Relaxed point defects in Ga14SO20 (P-1)

Each is one defect in a periodic cell, named by the atoms that it adds and removes. Nearby atoms may have rearranged, and its site needn't be the most stable one. Unless it was free, the lattice is the bulk crystal's, which may come from another functional.

One O vacancy (Ga56O79S4, charge +2), loosely relaxed in r2SCAN:
139
Lattice="6.6568 -8.696 -0.006 1.423 4.2232 -11.3742 8.6849 8.681 0.0132" pbc="T T T"
Ga 8.886 1.325 -11.265
Ga 9.942 10.03 -11.288
Ga 12.069 2.236 -11.172
Ga 4.457 2.266 -11.161
O 7.298 0.054 -11.113
O 8.329 8.768 -11.111
O 6.839 -2.694 -10.954
S 7.253 2.881 -10.867
S 14.973 2.871 -10.877
O 7.824 6.006 -10.884
O 4.579 0.697 -10.186
O 12.227 0.652 -10.199
O 12.328 3.572 -9.908
O 5.14 6.422 -9.872
O 12.844 6.501 -9.939
O 4.656 3.636 -9.819
Ga 15.72 4.602 -9.759
Ga 3.547 5.2 -9.847
Ga 8.014 4.6 -9.734
Ga 11.747 8.269 -9.654
Ga 10.719 -0.423 -9.645
Ga 6.272 0.318 -9.557
Ga 11.275 5.181 -9.613
Ga 7.313 9.171 -9.576
O 9.241 -1.748 -9.425
O 9.512 1.079 -9.435
O 10.239 6.978 -9.411
O 10.551 9.798 -9.432
O 9.691 4.124 -9.192
O 2.083 4.168 -9.213
O 6.459 -1.212 -8.554
O 7.514 7.598 -8.598
O 6.659 1.652 -8.317
O 14.227 1.761 -8.285
Ga 2.191 2.532 -8.301
Ga 9.813 2.5 -8.289
O 6.776 4.724 -8.305
O 14.548 4.677 -8.322
Ga 5.517 3.118 -8.178
Ga 13.048 3.287 -8.131
Ga 13.561 6.448 -8.017
Ga 6.046 6.608 -8.05
Ga 8.183 -1.432 -7.899
Ga 9.2 7.301 -7.904
O 11.36 -0.753 -7.825
O 12.027 5.11 -7.794
O 12.377 7.969 -7.833
O 3.904 2.228 -7.647
O 11.513 2.218 -7.618
O 8.177 -3.05 -7.023
O 9.182 5.69 -6.968
O 7.74 -5.9 -6.803
O 8.73 2.791 -6.775
O 8.495 -0.072 -6.709
Ga 4.036 0.657 -6.675
O 9.484 8.661 -6.719
Ga 11.671 0.662 -6.65
Ga 6.61 -4.114 -6.508
Ga 7.277 1.435 -6.489
Ga 14.909 1.469 -6.51
Ga 7.656 4.594 -6.425
O 6.17 3.255 -6.259
Ga 10.894 5.369 -6.328
O 5.461 -2.577 -6.207
O 13.862 3.264 -6.181
O 6.452 6.14 -6.236
O 5.737 0.371 -6.022
O 13.385 0.368 -6.033
Ga 9.215 -3.343 -5.564
O 3.415 3.76 -5.459
O 11.04 3.817 -5.361
O 2.936 0.919 -5.182
O 11.287 6.749 -5.189
O 10.235 -1.927 -5.106
Ga 5.854 -1.196 -5.07
O 10.6 0.939 -5.14
Ga 6.849 7.512 -5.054
Ga 9.1 -0.346 -4.887
Ga 1.907 2.633 -4.914
Ga 9.52 2.742 -4.854
Ga 10.103 8.269 -4.948
O 7.571 -4.273 -4.752
Ga 12.735 3.533 -4.699
Ga 5.097 3.565 -4.739
O 8.032 1.408 -4.584
O 8.282 4.248 -4.64
O 9.038 10.139 -4.594
O 7.568 -1.526 -4.437
O 8.556 7.201 -4.435
O 5.253 1.989 -3.778
O 12.906 1.967 -3.749
O 4.431 -3.754 -3.561
O 4.739 -0.916 -3.591
O 12.4 -0.919 -3.577
O 5.401 4.926 -3.535
Ga 8.635 5.618 -3.469
Ga 3.208 -2.247 -3.385
Ga 7.565 -3.032 -3.336
Ga 10.9 -2.215 -3.298
Ga 3.718 0.916 -3.272
Ga 11.356 0.929 -3.226
O 2.203 -0.487 -3.11
Ga 6.936 1.714 -3.072
Ga 14.605 1.706 -3.083
O 2.565 2.478 -3.116
O 10.198 2.483 -3.07
O 9.863 -0.465 -3.028
O 9.33 -3.335 -2.856
O 10.347 5.384 -2.815
O 7.034 0.076 -2.186
O 14.719 0.087 -2.183
O 6.255 -5.521 -1.997
O 7.57 5.939 -1.963
O 6.509 -2.742 -1.899
O 7.25 3.116 -1.918
Ga 9.503 -4.892 -1.847
Ga 13.164 -0.975 -1.751
Ga 10.504 3.82 -1.825
Ga 4.992 -4.044 -1.72
Ga 5.462 -0.955 -1.748
Ga 1.051 -0.408 -1.672
Ga 6.056 4.635 -1.721
Ga 8.705 -0.354 -1.583
O 4.403 0.633 -1.471
O 12.084 0.613 -1.461
O 3.929 -2.278 -1.435
O 11.608 -2.299 -1.416
O 12.209 3.535 -1.16
O 4.539 3.543 -1.143
S 1.814 1.387 -0.629
O 8.91 -1.794 -0.472
S 9.479 1.358 -0.472
O 9.978 6.955 -0.419
O 8.454 -4.535 -0.29
O 9.488 4.17 -0.265
Ga 12.338 1.949 -0.195
Ga 4.683 1.962 -0.196
Ga 6.845 -5.783 -0.146
Ga 7.867 2.9 -0.065

One S vacancy (Ga56O80S3, charge +2), loosely relaxed in r2SCAN:
139
Lattice="6.6568 -8.696 -0.006 1.423 4.2232 -11.3742 8.6849 8.681 0.0132" pbc="T T T"
Ga 8.885 1.326 -11.335
Ga 12.094 2.247 -11.171
Ga 4.413 2.326 -11.211
Ga 9.939 10.045 -11.203
O 7.26 0.114 -11.086
O 8.309 8.764 -11.108
O 6.866 -2.732 -10.952
S 7.279 2.895 -10.887
O 7.819 6.016 -10.926
S 14.925 2.846 -10.848
O 12.22 0.64 -10.243
O 4.525 0.744 -10.213
O 4.994 6.451 -10.084
O 12.34 3.581 -9.901
O 4.669 3.663 -9.92
O 12.841 6.515 -9.939
Ga 8.045 4.615 -9.766
Ga 10.731 -0.469 -9.719
Ga 15.711 4.564 -9.746
Ga 11.282 5.188 -9.62
Ga 11.745 8.273 -9.632
O 9.147 -1.826 -9.536
Ga 6.211 0.436 -9.534
O 9.518 1.038 -9.503
Ga 3.627 5.196 -9.47
Ga 7.262 9.092 -9.544
O 10.22 6.978 -9.403
O 10.518 9.776 -9.387
O 2.074 4.127 -9.256
O 9.714 4.117 -9.207
O 6.424 -1.156 -8.596
O 7.408 7.506 -8.578
O 14.22 1.717 -8.286
O 6.567 1.757 -8.299
Ga 2.158 2.521 -8.28
Ga 9.825 2.468 -8.346
O 6.886 4.725 -8.308
O 14.581 4.693 -8.288
Ga 5.418 3.298 -8.124
Ga 13.07 3.284 -8.119
Ga 13.57 6.459 -8.003
Ga 8.116 -1.436 -7.932
O 11.338 -0.746 -7.882
Ga 5.913 6.47 -7.919
Ga 9.125 7.265 -7.911
O 12.049 5.122 -7.801
O 12.393 7.998 -7.821
O 4.387 5.157 -7.718
O 11.515 2.208 -7.641
O 3.862 2.275 -7.616
O 8.225 -3.02 -6.974
O 9.214 5.684 -6.935
O 7.731 -5.896 -6.781
O 8.48 -0.07 -6.759
O 8.754 2.762 -6.816
Ga 11.682 0.643 -6.686
Ga 4.036 0.703 -6.662
O 9.441 8.622 -6.715
Ga 7.262 1.466 -6.517
Ga 14.903 1.47 -6.497
Ga 7.69 4.564 -6.47
Ga 6.667 -4.095 -6.427
Ga 10.929 5.363 -6.332
Ga 9.893 -3.314 -6.244
O 5.505 -2.542 -6.204
O 6.176 3.274 -6.216
O 13.847 3.257 -6.211
O 6.56 6.143 -6.141
O 5.735 0.409 -6.005
O 13.381 0.363 -6.014
O 11.065 3.818 -5.353
O 3.39 3.822 -5.285
O 10.311 -1.907 -5.158
O 10.613 0.939 -5.161
O 2.94 0.967 -5.155
O 11.32 6.756 -5.203
Ga 5.877 -1.158 -5.06
Ga 6.903 7.538 -4.995
Ga 10.16 8.302 -4.98
Ga 9.102 -0.388 -4.937
Ga 9.571 2.682 -4.905
Ga 1.854 2.726 -4.839
Ga 12.766 3.502 -4.699
Ga 5.122 3.553 -4.687
O 8.297 4.154 -4.688
O 7.305 -4.441 -4.633
O 8.043 1.4 -4.597
O 9.047 10.088 -4.582
O 7.574 -1.478 -4.41
O 8.608 7.212 -4.265
O 5.23 1.997 -3.697
O 12.96 1.961 -3.711
O 4.749 -0.891 -3.58
O 4.396 -3.779 -3.547
Ga 7.644 -3.067 -3.459
O 12.426 -0.889 -3.541
O 5.494 4.957 -3.528
Ga 8.545 5.466 -3.521
Ga 3.263 -2.231 -3.417
Ga 10.91 -2.228 -3.34
Ga 3.66 0.925 -3.222
Ga 11.374 0.943 -3.226
O 2.198 -0.504 -3.107
O 9.876 -0.468 -3.057
Ga 6.96 1.74 -3.083
O 10.237 2.529 -3.082
Ga 14.676 1.683 -3.035
O 2.444 2.414 -2.986
O 9.364 -3.319 -2.827
O 10.272 5.504 -2.754
O 7.012 0.125 -2.149
Ga 9.459 7.575 -2.094
O 14.766 0.125 -2.032
O 7.292 3.189 -1.958
O 7.683 6.041 -1.955
O 6.267 -5.596 -1.869
Ga 9.506 -4.88 -1.864
O 6.566 -2.778 -1.949
Ga 10.511 3.86 -1.812
Ga 5.033 -4.04 -1.735
Ga 5.448 -0.938 -1.742
Ga 13.143 -0.911 -1.702
Ga 6.04 4.662 -1.675
Ga 8.701 -0.372 -1.617
O 3.93 -2.278 -1.455
O 11.641 -2.296 -1.42
O 4.25 0.608 -1.411
O 12.063 0.645 -1.434
O 4.542 3.538 -1.182
O 12.218 3.565 -1.153
O 8.935 -1.817 -0.495
S 9.466 1.352 -0.489
O 9.916 7.049 -0.392
O 8.42 -4.703 -0.307
O 9.478 4.192 -0.255
Ga 4.675 1.958 -0.222
Ga 12.349 1.985 -0.186
Ga 7.874 2.908 -0.086
Ga 6.768 -5.713 -0.008

One Ga vacancy (Ga55O80S4, charge -3), loosely relaxed in r2SCAN:
139
Lattice="6.6568 -8.696 -0.006 1.423 4.2232 -11.3742 8.6849 8.681 0.0132" pbc="T T T"
Ga 8.853 1.355 -11.307
Ga 11.97 2.298 -11.278
Ga 9.921 9.996 -11.29
Ga 4.438 2.245 -11.162
O 7.3 0.044 -11.06
O 8.323 8.719 -11.111
O 6.791 -2.706 -10.903
S 14.982 2.858 -10.871
O 7.793 6.013 -10.913
S 7.202 2.869 -10.793
O 12.196 0.706 -10.263
O 4.556 0.673 -10.18
O 4.639 3.576 -9.864
O 12.34 3.569 -9.939
O 5.139 6.515 -9.948
O 12.844 6.521 -9.914
Ga 8.031 4.603 -9.779
Ga 10.711 -0.405 -9.696
Ga 15.706 4.582 -9.723
Ga 11.266 5.19 -9.728
Ga 3.599 5.191 -9.596
Ga 11.737 8.244 -9.625
Ga 7.243 9.106 -9.594
Ga 6.263 0.397 -9.521
O 9.499 1.103 -9.456
O 9.2 -1.717 -9.403
O 10.215 6.992 -9.386
O 10.546 9.772 -9.439
O 2.046 4.125 -9.178
O 9.701 4.138 -9.191
O 7.41 7.548 -8.571
O 6.423 -1.166 -8.532
O 14.199 1.718 -8.317
Ga 2.174 2.486 -8.289
Ga 9.8 2.512 -8.306
O 6.89 4.708 -8.293
O 14.563 4.688 -8.272
O 6.543 1.715 -8.241
Ga 5.401 3.293 -8.097
Ga 13.059 3.296 -8.148
Ga 13.563 6.443 -7.983
Ga 5.876 6.474 -8.016
Ga 8.134 -1.418 -7.891
O 11.357 -0.684 -7.87
Ga 9.116 7.28 -7.917
O 4.356 5.134 -7.775
O 12.021 5.126 -7.821
O 12.373 7.972 -7.794
O 3.87 2.211 -7.594
O 11.501 2.241 -7.644
O 9.205 5.696 -6.952
O 8.197 -3.001 -6.941
O 8.496 -0.022 -6.758
O 1.067 2.737 -6.825
O 8.732 2.801 -6.781
Ga 11.686 0.684 -6.68
O 9.454 8.631 -6.729
Ga 4.054 0.648 -6.611
Ga 7.238 1.461 -6.457
Ga 14.912 1.479 -6.525
Ga 7.68 4.599 -6.432
Ga 6.656 -4.095 -6.33
Ga 9.883 -3.324 -6.275
Ga 10.919 5.388 -6.337
O 5.48 -2.549 -6.173
O 13.786 3.227 -6.244
O 6.174 3.272 -6.193
O 6.512 6.147 -6.21
O 5.751 0.33 -5.96
O 13.386 0.38 -6.031
O 11.054 3.83 -5.369
O 10.408 -1.897 -5.275
O 3.403 3.802 -5.343
O 10.608 0.968 -5.179
O 11.268 6.757 -5.166
O 2.935 0.932 -5.139
Ga 6.876 7.523 -5.06
Ga 5.962 -1.249 -4.952
Ga 9.16 -0.397 -4.979
Ga 9.531 2.742 -4.863
Ga 10.099 8.313 -4.933
Ga 1.79 2.811 -4.817
O 7.206 -4.546 -4.651
Ga 5.1 3.506 -4.668
Ga 12.757 3.514 -4.703
O 8.043 1.452 -4.593
O 8.325 4.268 -4.647
O 9.031 10.041 -4.58
O 7.675 -1.415 -4.358
O 8.572 7.199 -4.414
O 5.287 1.943 -3.722
O 12.89 1.948 -3.741
O 4.383 -3.769 -3.553
O 4.725 -0.94 -3.568
O 12.441 -0.925 -3.58
O 5.465 4.92 -3.549
Ga 8.651 5.617 -3.451
Ga 3.204 -2.245 -3.359
Ga 10.927 -2.239 -3.408
Ga 3.701 0.928 -3.256
Ga 11.284 0.876 -3.196
O 2.191 -0.483 -3.067
O 9.869 -0.543 -3.127
Ga 14.603 1.706 -3.089
O 2.546 2.499 -3.066
O 10.22 2.491 -3.086
Ga 7.006 1.587 -3.016
O 9.369 -3.177 -2.839
O 10.353 5.359 -2.801
Ga 8.239 -1.6 -2.467
O 7.053 -0.037 -2.163
O 14.719 0.078 -2.168
O 7.58 5.916 -1.951
O 6.229 -5.593 -1.915
Ga 9.426 -4.752 -1.91
O 7.237 3.087 -1.938
Ga 5.137 -4.008 -1.795
O 6.579 -2.652 -1.826
Ga 10.536 3.79 -1.799
Ga 5.463 -0.967 -1.696
Ga 13.158 -0.984 -1.742
Ga 6.044 4.619 -1.708
Ga 1.051 -0.374 -1.612
O 4.38 0.633 -1.458
O 12.104 0.617 -1.465
O 3.921 -2.284 -1.428
O 11.65 -2.285 -1.428
O 4.492 3.571 -1.202
O 12.257 3.559 -1.167
O 8.838 -1.797 -0.579
S 9.413 1.203 -0.561
S 1.79 1.341 -0.47
O 9.959 6.907 -0.442
O 8.43 -4.544 -0.29
O 9.488 4.166 -0.269
Ga 4.638 2.003 -0.224
Ga 12.299 1.97 -0.198
Ga 6.832 -5.809 -0.075
Ga 7.922 2.816 -0.115

One Ga vacancy (Ga55O80S4, charge -2, atomic moments summing to 0.7 μB), loosely relaxed in r2SCAN:
139
Lattice="6.6568 -8.696 -0.006 1.423 4.2232 -11.3742 8.6849 8.681 0.0132" pbc="T T T"
Ga 8.861 1.375 -11.298
Ga 11.987 2.29 -11.271
Ga 9.927 9.962 -11.32
Ga 4.446 2.244 -11.165
O 7.307 0.056 -11.065
O 8.329 8.718 -11.106
O 6.841 -2.706 -10.883
S 14.995 2.851 -10.87
O 7.769 6.008 -10.902
S 7.199 2.872 -10.791
O 12.201 0.703 -10.261
O 4.553 0.656 -10.203
O 12.779 6.476 -10.015
O 4.64 3.575 -9.867
O 12.328 3.565 -9.928
O 5.133 6.523 -9.941
Ga 8.004 4.602 -9.755
Ga 10.715 -0.402 -9.68
Ga 15.717 4.566 -9.71
Ga 11.26 5.165 -9.674
Ga 11.741 8.219 -9.653
Ga 3.6 5.192 -9.592
Ga 7.243 9.099 -9.584
Ga 6.26 0.406 -9.53
O 9.509 1.111 -9.459
O 10.554 9.743 -9.475
O 9.198 -1.706 -9.405
O 10.206 6.954 -9.423
O 2.056 4.11 -9.177
O 9.685 4.137 -9.188
O 6.403 -1.174 -8.554
O 7.415 7.539 -8.571
O 14.204 1.713 -8.316
Ga 2.174 2.461 -8.306
Ga 9.794 2.51 -8.296
O 6.879 4.712 -8.278
O 14.553 4.693 -8.277
O 6.541 1.718 -8.248
Ga 5.392 3.293 -8.094
Ga 13.066 3.284 -8.143
Ga 13.565 6.433 -7.969
Ga 5.871 6.478 -8.003
Ga 8.117 -1.413 -7.898
O 11.363 -0.674 -7.859
Ga 9.123 7.266 -7.923
O 4.352 5.137 -7.773
O 12.022 5.131 -7.811
O 12.376 7.952 -7.829
O 3.867 2.191 -7.609
O 11.499 2.251 -7.633
O 8.188 -2.997 -6.948
O 9.213 5.688 -6.948
O 8.489 -0.021 -6.76
O 1.069 2.732 -6.838
O 8.729 2.803 -6.775
Ga 11.69 0.696 -6.669
O 9.467 8.623 -6.743
Ga 4.048 0.63 -6.627
Ga 7.232 1.465 -6.462
Ga 14.922 1.471 -6.527
Ga 7.677 4.599 -6.424
Ga 6.66 -4.099 -6.33
Ga 9.875 -3.313 -6.279
Ga 10.919 5.379 -6.312
O 5.48 -2.555 -6.167
O 13.791 3.227 -6.246
O 6.17 3.271 -6.196
O 6.515 6.154 -6.198
O 5.747 0.322 -5.975
O 13.389 0.389 -6.021
O 3.396 3.81 -5.352
O 10.402 -1.889 -5.271
O 11.058 3.825 -5.337
O 2.936 0.93 -5.15
O 10.608 0.98 -5.163
O 11.286 6.767 -5.171
Ga 5.962 -1.247 -4.96
Ga 9.157 -0.389 -4.978
Ga 6.876 7.533 -5.049
Ga 10.105 8.313 -4.939
Ga 9.528 2.738 -4.846
Ga 1.793 2.811 -4.83
Ga 5.092 3.516 -4.679
Ga 12.779 3.518 -4.699
O 7.204 -4.551 -4.649
O 8.04 1.453 -4.592
O 8.327 4.265 -4.638
O 9.036 10.038 -4.586
O 7.67 -1.406 -4.353
O 8.574 7.208 -4.407
O 5.28 1.948 -3.736
O 12.892 1.957 -3.719
O 4.746 -0.926 -3.561
O 12.443 -0.904 -3.56
O 5.459 4.931 -3.555
O 4.39 -3.761 -3.548
Ga 8.647 5.624 -3.454
Ga 3.23 -2.218 -3.364
Ga 10.924 -2.227 -3.407
Ga 3.695 0.939 -3.261
Ga 11.292 0.878 -3.199
O 2.196 -0.473 -3.067
O 9.865 -0.534 -3.119
Ga 14.619 1.714 -3.092
O 2.541 2.505 -3.073
Ga 6.989 1.594 -3.03
O 10.199 2.476 -3.028
O 9.367 -3.163 -2.824
O 10.364 5.393 -2.821
Ga 8.234 -1.606 -2.485
O 7.089 -0.01 -2.128
O 14.71 0.091 -2.149
O 6.238 -5.593 -1.905
Ga 9.422 -4.75 -1.918
O 7.214 3.078 -1.93
O 7.591 5.901 -1.938
Ga 5.163 -3.996 -1.8
O 6.598 -2.636 -1.829
Ga 10.592 3.848 -1.847
Ga 13.149 -0.964 -1.719
Ga 5.474 -0.944 -1.686
Ga 6.035 4.623 -1.722
Ga 1.049 -0.386 -1.612
O 4.392 0.647 -1.468
O 3.939 -2.276 -1.429
O 11.655 -2.28 -1.424
O 12.043 0.639 -1.422
O 4.485 3.581 -1.204
O 12.28 3.573 -1.17
O 8.844 -1.721 -0.562
S 9.244 1.046 -0.556
S 1.8 1.331 -0.469
O 9.963 6.869 -0.462
O 8.437 -4.517 -0.296
O 9.488 4.051 -0.309
Ga 4.614 2.011 -0.225
Ga 12.407 1.997 -0.206
Ga 6.864 -5.789 -0.066
Ga 7.862 2.818 -0.112

One interstitial O atom (Ga56O81S4, charge -2), loosely relaxed in r2SCAN:
141
Lattice="6.6568 -8.696 -0.006 1.423 4.2232 -11.3742 8.6849 8.681 0.0132" pbc="T T T"
Ga 9.952 9.991 -11.36
Ga 8.944 1.319 -11.297
O 8.319 8.74 -11.202
O 7.388 0.048 -11.086
Ga 4.179 2.125 -11.051
Ga 12.14 2.218 -11.119
O 6.829 -2.724 -10.914
O 7.84 5.99 -10.924
S 14.971 2.825 -10.846
S 7.322 2.861 -10.843
O 4.768 0.452 -10.394
O 12.336 0.649 -10.175
O 4.671 3.55 -9.91
O 12.337 3.594 -9.87
O 12.863 6.445 -9.948
O 5.142 6.473 -9.93
O 11.311 10.104 -9.945
Ga 10.801 -0.433 -9.655
Ga 8.035 4.62 -9.732
Ga 15.703 4.571 -9.71
Ga 11.841 8.233 -9.75
Ga 3.564 5.117 -9.576
Ga 11.27 5.194 -9.611
Ga 6.353 0.393 -9.539
O 10.302 6.964 -9.46
Ga 7.502 9.2 -9.458
O 9.221 -1.74 -9.398
O 9.548 1.069 -9.445
O 9.708 4.129 -9.19
O 2.001 4.038 -9.15
O 9.364 9.397 -8.82
O 6.446 -1.178 -8.551
O 7.432 7.519 -8.568
Ga 1.934 2.234 -8.394
O 6.505 1.725 -8.27
Ga 9.763 2.498 -8.304
O 6.872 4.688 -8.294
O 14.545 4.695 -8.27
O 13.871 1.739 -8.076
Ga 5.317 3.269 -8.104
Ga 12.967 3.362 -8.033
Ga 5.92 6.481 -8.019
Ga 13.566 6.465 -8.003
Ga 9.216 7.538 -7.995
Ga 8.148 -1.432 -7.9
O 12.363 7.999 -7.869
O 11.359 -0.709 -7.817
O 4.353 5.116 -7.779
O 12.013 5.16 -7.763
O 3.721 2.228 -7.616
O 11.401 2.312 -7.535
O 9.198 5.798 -7.008
O 8.184 -3.015 -6.94
O 7.663 -5.921 -6.77
O 8.685 2.802 -6.792
O 8.433 -0.036 -6.744
Ga 3.979 0.688 -6.669
Ga 11.74 0.711 -6.703
Ga 7.201 1.484 -6.49
Ga 14.878 1.465 -6.47
Ga 7.693 4.64 -6.464
O 9.356 8.588 -6.484
Ga 6.638 -4.105 -6.416
Ga 9.882 -3.351 -6.314
Ga 10.848 5.435 -6.303
O 5.475 -2.53 -6.199
O 6.137 3.267 -6.217
O 6.474 6.132 -6.177
O 13.794 3.348 -6.131
O 5.679 0.389 -6.003
O 13.359 0.403 -5.885
O 3.369 3.808 -5.327
O 11.009 3.861 -5.342
O 10.252 -1.956 -5.178
O 10.588 0.922 -5.186
O 2.919 0.951 -5.14
O 11.311 6.765 -5.125
Ga 5.825 -1.166 -5.035
Ga 9.093 -0.399 -4.972
Ga 6.894 7.496 -5.031
Ga 1.833 2.725 -4.86
Ga 9.519 2.716 -4.898
Ga 10.11 8.28 -4.844
Ga 5.082 3.529 -4.7
Ga 12.703 3.588 -4.66
O 8.298 4.248 -4.67
O 7.306 -4.419 -4.633
O 8.009 1.404 -4.61
O 15.681 1.459 -4.509
O 7.541 -1.471 -4.426
O 8.562 7.194 -4.304
O 5.25 1.962 -3.749
O 12.86 2.008 -3.715
O 12.383 -0.944 -3.579
O 4.435 -3.736 -3.514
Ga 7.609 -3.054 -3.457
O 4.73 -0.909 -3.543
O 5.397 4.904 -3.52
Ga 10.869 -2.265 -3.358
Ga 8.646 5.572 -3.442
Ga 3.206 -2.25 -3.297
Ga 11.352 0.877 -3.274
Ga 3.7 0.927 -3.238
O 2.213 -0.451 -3.067
O 9.85 -0.51 -3.089
Ga 6.948 1.674 -3.075
Ga 14.563 1.759 -3.056
O 10.164 2.409 -3.105
O 2.537 2.477 -3.059
O 10.378 5.271 -2.894
O 9.321 -3.312 -2.81
O 7.04 0.058 -2.159
O 14.648 0.134 -2.153
O 7.266 3.101 -1.969
O 7.539 5.921 -1.982
O 6.246 -5.541 -1.906
O 6.562 -2.748 -1.935
Ga 10.526 3.737 -1.874
Ga 9.506 -4.877 -1.836
Ga 13.136 -1.008 -1.753
Ga 5.018 -4.023 -1.667
Ga 5.445 -0.98 -1.689
Ga 1.003 -0.298 -1.677
Ga 6.051 4.622 -1.694
Ga 8.725 -0.414 -1.614
O 4.417 0.642 -1.454
O 12.051 0.573 -1.464
O 3.914 -2.306 -1.383
O 11.607 -2.302 -1.418
O 12.235 3.446 -1.244
O 4.545 3.524 -1.174
O 9.908 6.856 -0.771
S 1.805 1.317 -0.451
S 9.471 1.307 -0.498
O 8.979 -1.801 -0.447
O 9.481 4.101 -0.355
O 8.509 -4.551 -0.265
Ga 12.358 1.914 -0.207
Ga 4.667 1.971 -0.171
Ga 6.879 -5.821 -0.066
Ga 7.878 2.881 -0.103

One interstitial O atom (Ga56O81S4, charge -1, atomic moments summing to 0.9 μB), loosely relaxed in r2SCAN:
141
Lattice="6.6568 -8.696 -0.006 1.423 4.2232 -11.3742 8.6849 8.681 0.0132" pbc="T T T"
Ga 8.928 1.32 -11.294
O 8.335 8.735 -11.173
O 7.362 0.046 -11.089
Ga 4.278 2.162 -11.124
Ga 12.128 2.226 -11.135
O 6.825 -2.721 -10.917
S 14.973 2.825 -10.855
S 7.309 2.863 -10.857
O 7.835 5.988 -10.922
O 4.712 0.529 -10.343
O 12.304 0.648 -10.189
O 4.647 3.536 -9.906
O 12.35 3.587 -9.874
O 5.151 6.474 -9.933
O 12.855 6.459 -9.947
O 11.109 9.99 -9.845
Ga 10.776 -0.439 -9.655
Ga 8.036 4.608 -9.741
Ga 15.694 4.568 -9.727
Ga 11.84 8.211 -9.73
Ga 3.577 5.137 -9.592
Ga 11.273 5.182 -9.61
Ga 6.335 0.4 -9.542
Ga 7.434 9.17 -9.511
O 9.213 -1.737 -9.403
O 9.537 1.07 -9.444
O 10.278 6.991 -9.44
O 2.005 4.08 -9.155
O 9.712 4.126 -9.19
O 9.358 9.512 -8.753
O 6.437 -1.172 -8.554
O 7.438 7.532 -8.575
O 6.523 1.732 -8.276
Ga 2.009 2.361 -8.334
Ga 9.778 2.495 -8.3
O 6.877 4.692 -8.299
O 14.551 4.688 -8.272
O 13.951 1.717 -8.113
Ga 5.341 3.276 -8.11
Ga 12.996 3.339 -8.05
Ga 5.914 6.477 -8.022
Ga 13.569 6.46 -8
Ga 9.189 7.441 -7.955
Ga 8.142 -1.427 -7.901
O 12.363 7.986 -7.853
O 11.354 -0.714 -7.824
O 4.357 5.116 -7.788
O 12.019 5.147 -7.771
O 3.761 2.236 -7.604
O 11.437 2.282 -7.561
O 9.201 5.76 -6.995
O 8.187 -3.009 -6.937
O 7.673 -5.912 -6.755
O 8.701 2.797 -6.788
O 8.438 -0.037 -6.741
Ga 3.988 0.681 -6.668
Ga 11.704 0.689 -6.683
Ga 7.211 1.484 -6.494
Ga 7.684 4.622 -6.455
O 9.329 8.586 -6.52
Ga 6.646 -4.096 -6.412
Ga 14.857 1.48 -6.425
Ga 9.893 -3.334 -6.318
Ga 10.867 5.415 -6.303
O 5.474 -2.539 -6.197
O 6.147 3.273 -6.217
O 6.486 6.136 -6.189
O 13.808 3.319 -6.143
O 5.689 0.39 -6.009
O 13.34 0.403 -5.896
O 3.37 3.817 -5.335
O 11.018 3.843 -5.347
O 10.26 -1.944 -5.178
O 2.909 0.947 -5.152
O 10.58 0.923 -5.175
O 11.299 6.764 -5.139
Ga 5.836 -1.165 -5.045
Ga 9.087 -0.397 -4.96
Ga 6.887 7.5 -5.035
Ga 1.838 2.735 -4.853
Ga 9.517 2.712 -4.889
Ga 10.099 8.285 -4.863
Ga 5.081 3.53 -4.705
Ga 12.71 3.567 -4.666
O 8.303 4.244 -4.662
O 7.299 -4.423 -4.627
O 8.008 1.408 -4.604
O 15.681 1.449 -4.515
O 7.546 -1.473 -4.423
O 8.56 7.199 -4.318
O 5.243 1.961 -3.755
O 12.868 1.999 -3.709
O 4.731 -0.917 -3.558
O 12.39 -0.943 -3.573
O 4.421 -3.748 -3.518
Ga 7.621 -3.056 -3.457
O 5.407 4.911 -3.532
Ga 8.648 5.579 -3.452
Ga 10.871 -2.263 -3.36
Ga 3.207 -2.248 -3.321
Ga 11.352 0.878 -3.267
Ga 3.698 0.921 -3.247
O 2.211 -0.462 -3.074
O 9.854 -0.507 -3.08
Ga 6.94 1.678 -3.078
O 10.174 2.419 -3.096
O 2.537 2.473 -3.063
Ga 14.569 1.743 -3.047
O 10.373 5.299 -2.872
O 9.33 -3.316 -2.809
O 7.041 0.063 -2.162
O 14.667 0.12 -2.144
O 7.249 3.101 -1.959
O 7.555 5.912 -1.971
O 6.247 -5.55 -1.907
O 6.56 -2.756 -1.944
Ga 10.531 3.751 -1.872
Ga 9.5 -4.882 -1.831
Ga 5.031 -4.035 -1.685
Ga 5.462 -0.985 -1.715
Ga 13.14 -1.001 -1.75
Ga 1.024 -0.307 -1.667
Ga 6.041 4.62 -1.712
Ga 8.724 -0.408 -1.61
O 4.415 0.627 -1.463
O 12.056 0.581 -1.462
O 3.924 -2.3 -1.392
O 11.613 -2.305 -1.421
O 4.544 3.525 -1.17
O 12.234 3.474 -1.213
O 9.944 6.88 -0.687
S 1.807 1.329 -0.465
S 9.471 1.307 -0.483
O 8.967 -1.799 -0.446
O 9.47 4.099 -0.365
O 8.492 -4.544 -0.266
Ga 12.355 1.922 -0.209
Ga 4.665 1.96 -0.184
Ga 6.874 -5.819 -0.061
Ga 7.875 2.869 -0.109
Ga 8.524 5.773 -0.051
